Relaxed structures: Fm-3m NiSi2(110) on P4/mmm FeNi(001)

3 cells of NiSi2(110) on 10 of FeNi(001), with [001] along [120]; the film is strained by +3.9% and −2.0% in the plane and −0.6% along its normal. The learned potential PET-MAD placed the film on the substrate, for up to three pairs of terminations. DFT then relaxed up to 6 Å on each side of the interface, with the rest of the substrate held and the rest of the film rigid, and the same atoms of each slab alone.

The interface (40 Fe, 61 Ni and 42 Si atoms), relaxed in r2SCAN+rVV10:
143
Lattice="2.4979 4.9959 0 -9.9918 4.9959 0 0 0 40.32" pbc="T T F"
Ni 0 0 7.35
Ni -4.996 2.498 7.35
Ni -2.498 2.498 7.35
Ni 0 2.498 7.35
Ni -7.494 4.996 7.35
Ni -4.996 4.996 7.35
Ni -2.498 4.996 7.35
Ni 0 4.996 7.35
Ni -7.494 7.494 7.35
Ni -4.996 7.494 7.35
Fe -1.249 1.249 9.118
Fe -6.245 3.747 9.118
Fe -3.747 3.747 9.118
Fe -1.249 3.747 9.118
Fe 1.249 3.747 9.118
Fe -8.743 6.245 9.118
Fe -6.245 6.245 9.118
Fe -3.747 6.245 9.118
Fe -1.249 6.245 9.118
Fe -6.245 8.743 9.118
Ni 0 0 10.886
Ni -4.996 2.498 10.886
Ni -2.498 2.498 10.886
Ni 0 2.498 10.886
Ni -7.494 4.996 10.886
Ni -4.996 4.996 10.886
Ni -2.498 4.996 10.886
Ni 0 4.996 10.886
Ni -7.494 7.494 10.886
Ni -4.996 7.494 10.886
Fe -1.249 1.249 12.654
Fe -6.245 3.747 12.654
Fe -3.747 3.747 12.654
Fe -1.249 3.747 12.654
Fe 1.249 3.747 12.654
Fe -8.743 6.245 12.654
Fe -6.245 6.245 12.654
Fe -3.747 6.245 12.654
Fe -1.249 6.245 12.654
Fe -6.245 8.743 12.654
Ni 0 0 14.421
Ni -4.996 2.498 14.421
Ni -2.498 2.498 14.421
Ni 0 2.498 14.421
Ni -7.494 4.996 14.421
Ni -4.996 4.996 14.421
Ni -2.498 4.996 14.421
Ni 0 4.996 14.421
Ni -7.494 7.494 14.421
Ni -4.996 7.494 14.421
Fe -1.258 1.239 16.18
Fe -1.26 3.746 16.193
Fe 1.251 3.737 16.192
Fe -6.24 3.76 16.206
Fe -3.755 3.763 16.202
Fe -8.733 6.229 16.19
Fe -6.237 6.245 16.202
Fe -3.752 6.255 16.205
Fe -1.259 6.254 16.191
Fe -6.238 8.738 16.198
Ni -0.01 2.461 17.925
Ni -0.017 4.993 17.949
Ni -5 2.527 17.984
Ni -2.513 2.491 17.965
Ni -7.483 4.998 17.988
Ni -4.992 5.027 18.011
Ni -2.499 5.015 17.963
Ni -7.492 7.474 17.972
Ni -4.992 7.52 17.986
Ni -7.491 9.974 17.951
Fe 1.192 3.662 19.614
Fe -1.291 1.235 19.676
Fe -1.247 3.691 19.672
Fe -3.713 3.795 19.703
Fe -6.234 6.295 19.732
Fe -6.273 8.768 19.741
Fe -6.227 3.783 19.819
Fe -8.754 6.205 19.761
Fe -1.23 6.247 19.752
Fe -3.697 6.318 19.76
Si 2.247 4.862 21.32
Si -4.748 2.708 21.442
Si -0.086 2.464 21.498
Si -2.418 4.682 21.526
Ni -0.044 4.815 21.516
Si -5.207 7.604 21.524
Si -7.213 5.141 21.561
Ni -4.765 5.271 21.696
Ni -7.649 7.499 21.68
Ni -0.884 0.917 23.322
Si -2.144 2.961 23.391
Si -8.559 6.251 23.418
Si -0.75 5.429 23.518
Si -4.096 6.783 23.485
Ni -7.622 4.035 23.583
Si -5.366 4.446 23.65
Si -7.375 8.7 23.563
Ni -4.395 2.388 23.672
Si -0.38 2.003 25.331
Si 0.939 4.594 25.284
Si -3.682 3.68 25.404
Ni -1.364 4.095 25.383
Si -7.024 5.333 25.39
Si -2.456 6.14 25.441
Ni -8.088 7.427 25.411
Si -5.771 7.83 25.404
Ni -4.746 5.771 25.475
Ni -0.983 0.767 27.265
Ni -4.313 2.433 27.265
Si -2.018 2.859 27.266
Ni -7.644 4.098 27.265
Si -5.349 4.524 27.266
Si -0.779 5.336 27.265
Si -8.679 6.19 27.266
Si -4.109 7.002 27.265
Si -7.44 8.667 27.265
Si -0.353 2.025 29.129
Si -3.683 3.69 29.129
Ni -1.397 4.099 29.136
Si 0.89 4.507 29.131
Si -7.014 5.355 29.129
Ni -4.728 5.764 29.136
Si -2.441 6.172 29.131
Ni -8.059 7.43 29.136
Si -5.771 7.837 29.131
Ni -0.98 0.769 30.907
Ni -4.31 2.434 30.907
Ni -7.641 4.099 30.907
Si -2.019 2.852 31.065
Si -5.35 4.517 31.065
Si -0.771 5.347 31.064
Si -8.68 6.183 31.065
Si -4.102 7.012 31.064
Si -7.432 8.677 31.064
Ni -1.395 4.1 32.831
Ni -4.725 5.766 32.831
Ni -8.056 7.431 32.831
Si -0.404 1.913 32.944
Si -3.734 3.578 32.944
Si 0.948 4.618 32.942
Si -7.065 5.243 32.944
Si -2.382 6.284 32.942
Si -5.713 7.949 32.942

The strained slab of Fm-3m NiSi2(110) alone (21 Ni and 42 Si atoms), relaxed in r2SCAN+rVV10:
63
Lattice="2.4979 4.9959 0 -9.9918 4.9959 0 0 0 25.6" pbc="T T F"
Si -0.41 1.908 7.118
Si -3.741 3.572 7.118
Si 0.948 4.624 7.117
Si -7.072 5.238 7.118
Si -2.384 6.29 7.117
Si -5.713 7.954 7.117
Ni -1.397 4.099 7.218
Ni -4.728 5.763 7.218
Ni -8.058 7.43 7.218
Si -2.018 2.856 8.994
Si -5.349 4.521 8.994
Si -0.776 5.342 8.994
Si -8.679 6.187 8.994
Si -4.106 7.007 8.994
Si -7.437 8.672 8.994
Ni -0.981 0.768 9.138
Ni -4.311 2.433 9.138
Ni -7.642 4.098 9.138
Si -0.357 2.016 10.938
Si -3.688 3.682 10.938
Ni -1.397 4.099 10.915
Si 0.893 4.516 10.938
Si -7.019 5.347 10.938
Ni -4.728 5.764 10.915
Si -2.438 6.182 10.938
Ni -8.059 7.43 10.915
Si -5.768 7.847 10.938
Ni -0.982 0.769 12.802
Ni -4.313 2.434 12.802
Si -2.017 2.861 12.803
Ni -7.643 4.099 12.802
Si -5.348 4.526 12.803
Si -0.778 5.338 12.802
Si -8.679 6.191 12.803
Si -4.109 7.003 12.802
Si -7.439 8.668 12.802
Si -0.352 2.026 14.666
Si -3.682 3.691 14.666
Ni -1.397 4.1 14.673
Si 0.89 4.508 14.668
Si -7.013 5.356 14.666
Ni -4.727 5.766 14.673
Si -2.44 6.173 14.668
Ni -8.058 7.431 14.673
Si -5.771 7.839 14.668
Ni -0.979 0.77 16.444
Ni -4.309 2.435 16.444
Ni -7.64 4.101 16.444
Si -2.018 2.853 16.602
Si -5.349 4.519 16.602
Si -0.77 5.348 16.601
Si -8.68 6.184 16.602
Si -4.101 7.013 16.601
Si -7.431 8.679 16.601
Ni -1.394 4.101 18.367
Ni -4.724 5.767 18.367
Ni -8.055 7.432 18.367
Si -0.403 1.914 18.48
Si -3.734 3.579 18.48
Si 0.949 4.62 18.479
Si -7.064 5.244 18.48
Si -2.381 6.285 18.479
Si -5.712 7.95 18.479

The interface (40 Fe, 61 Ni and 42 Si atoms), relaxed in r2SCAN+rVV10:
143
Lattice="2.4979 4.9959 0 -9.9918 4.9959 0 0 0 40.32" pbc="T T F"
Fe -1.249 1.249 7.366
Fe -6.245 3.747 7.366
Fe -3.747 3.747 7.366
Fe -1.249 3.747 7.366
Fe 1.249 3.747 7.366
Fe -8.743 6.245 7.366
Fe -6.245 6.245 7.366
Fe -3.747 6.245 7.366
Fe -1.249 6.245 7.366
Fe -6.245 8.743 7.366
Ni 0 0 9.134
Ni -4.996 2.498 9.134
Ni -2.498 2.498 9.134
Ni 0 2.498 9.134
Ni -7.494 4.996 9.134
Ni -4.996 4.996 9.134
Ni -2.498 4.996 9.134
Ni 0 4.996 9.134
Ni -7.494 7.494 9.134
Ni -4.996 7.494 9.134
Fe -1.249 1.249 10.902
Fe -6.245 3.747 10.902
Fe -3.747 3.747 10.902
Fe -1.249 3.747 10.902
Fe 1.249 3.747 10.902
Fe -8.743 6.245 10.902
Fe -6.245 6.245 10.902
Fe -3.747 6.245 10.902
Fe -1.249 6.245 10.902
Fe -6.245 8.743 10.902
Ni 0 0 12.669
Ni -4.996 2.498 12.669
Ni -2.498 2.498 12.669
Ni 0 2.498 12.669
Ni -7.494 4.996 12.669
Ni -4.996 4.996 12.669
Ni -2.498 4.996 12.669
Ni 0 4.996 12.669
Ni -7.494 7.494 12.669
Ni -4.996 7.494 12.669
Fe -1.249 1.249 14.437
Fe -6.245 3.747 14.437
Fe -3.747 3.747 14.437
Fe -1.249 3.747 14.437
Fe 1.249 3.747 14.437
Fe -8.743 6.245 14.437
Fe -6.245 6.245 14.437
Fe -3.747 6.245 14.437
Fe -1.249 6.245 14.437
Fe -6.245 8.743 14.437
Ni 0.003 0.013 16.211
Ni -2.491 2.488 16.2
Ni 0.002 2.507 16.207
Ni -7.496 5.009 16.211
Ni -5.003 4.989 16.197
Ni -2.498 4.985 16.199
Ni 0.003 4.999 16.204
Ni -7.495 7.508 16.21
Ni -4.998 7.491 16.2
Ni -2.506 7.48 16.195
Fe -3.75 3.697 17.921
Fe -1.246 1.251 17.991
Fe -6.26 3.72 17.952
Fe -1.231 3.733 17.964
Fe 1.255 3.803 17.988
Fe -3.764 6.208 17.964
Fe -1.258 6.227 17.959
Fe -8.763 6.304 17.974
Fe -6.232 6.275 17.972
Fe -6.232 8.763 17.972
Ni -5.022 4.879 19.642
Ni -7.528 5.066 19.641
Ni -2.522 4.912 19.675
Ni -7.461 7.611 19.737
Ni -2.5 2.474 19.751
Ni 0.024 2.567 19.802
Ni -0.052 5.054 19.814
Ni -2.491 7.392 19.776
Ni -4.939 7.503 19.838
Ni 0.013 0.053 19.857
Si -1.086 1.372 21.339
Si -3.853 3.403 21.432
Si 0.98 3.882 21.408
Ni -1.53 3.709 21.642
Si -2.738 5.967 21.597
Si -7.237 4.623 21.723
Ni -8.455 6.633 21.681
Si -6.178 7.264 21.664
Ni -4.989 5.343 21.912
Si -2.227 2.416 23.412
Si -1.033 4.866 23.472
Ni 1.241 5.231 23.451
Ni -2.006 6.985 23.541
Si -7.793 8.055 23.457
Si -5.632 3.99 23.563
Si -8.98 5.603 23.555
Si -4.303 6.548 23.609
Ni -5.484 8.512 23.595
Si -0.644 1.479 25.343
Si -3.923 3.179 25.405
Ni -1.652 3.581 25.408
Si 0.621 4.025 25.356
Si -7.304 4.83 25.385
Ni -4.992 5.237 25.44
Si -2.672 5.674 25.364
Ni -8.344 6.924 25.425
Si -6.058 7.3 25.432
Si -2.283 2.345 27.264
Si -5.614 4.01 27.264
Si -1.044 4.822 27.263
Ni 1.25 5.249 27.263
Si -8.945 5.675 27.264
Si -4.375 6.487 27.263
Ni -2.081 6.914 27.263
Si -7.705 8.153 27.263
Ni -5.411 8.579 27.263
Si -0.618 1.51 29.127
Si -3.948 3.175 29.127
Ni -1.663 3.585 29.134
Si 0.624 3.992 29.129
Si -7.279 4.841 29.127
Ni -4.993 5.25 29.134
Si -2.706 5.658 29.129
Ni -8.324 6.915 29.134
Si -6.037 7.323 29.129
Ni 1.253 5.25 30.905
Ni -2.078 6.916 30.905
Ni -5.408 8.581 30.905
Si -2.284 2.337 31.064
Si -5.615 4.003 31.064
Si -1.036 4.832 31.062
Si -8.946 5.668 31.064
Si -4.367 6.498 31.062
Si -7.697 8.163 31.062
Ni -1.66 3.586 32.828
Ni -4.991 5.251 32.828
Ni -8.321 6.916 32.828
Si -0.669 1.398 32.941
Si -4 3.063 32.941
Si 0.683 4.104 32.94
Si -7.33 4.729 32.941
Si -2.647 5.769 32.94
Si -5.978 7.434 32.94
